Relaxed point defects in NbAs (I41md)

Each is one defect in a periodic cell, named by the atoms that it adds and removes. Nearby atoms may have rearranged, and its site needn't be the most stable one. Unless it was free, the lattice is the bulk crystal's, which may come from another functional.

One interstitial O atom (As8Nb8O), relaxed in r2SCAN with the lattice free:
17
Lattice="-1.7302 1.7309 6.0475 -5.2008 -1.7306 -6.0508 -1.7299 -5.1912 6.0472" pbc="T T T"
Nb -5.241 -3.405 -3.095
As -5.132 -1.626 -0.98
Nb -6.92 -6.863 -0.031
Nb -3.484 -3.412 -0.032
Nb -6.913 -3.413 0.065
As -1.721 0.12 1.931
As -5.188 -3.422 2.027
As -5.21 0.069 2.028
Nb -6.954 -5.142 3.025
Nb -3.443 -5.149 3.036
Nb -3.433 -1.665 2.962
O -1.736 -1.659 4.113
As -6.865 -3.456 5.056
As -3.536 -3.454 5.055
As -3.539 0.104 5.075
Nb -5.212 -5.132 6.076
As -3.477 -1.739 7.976
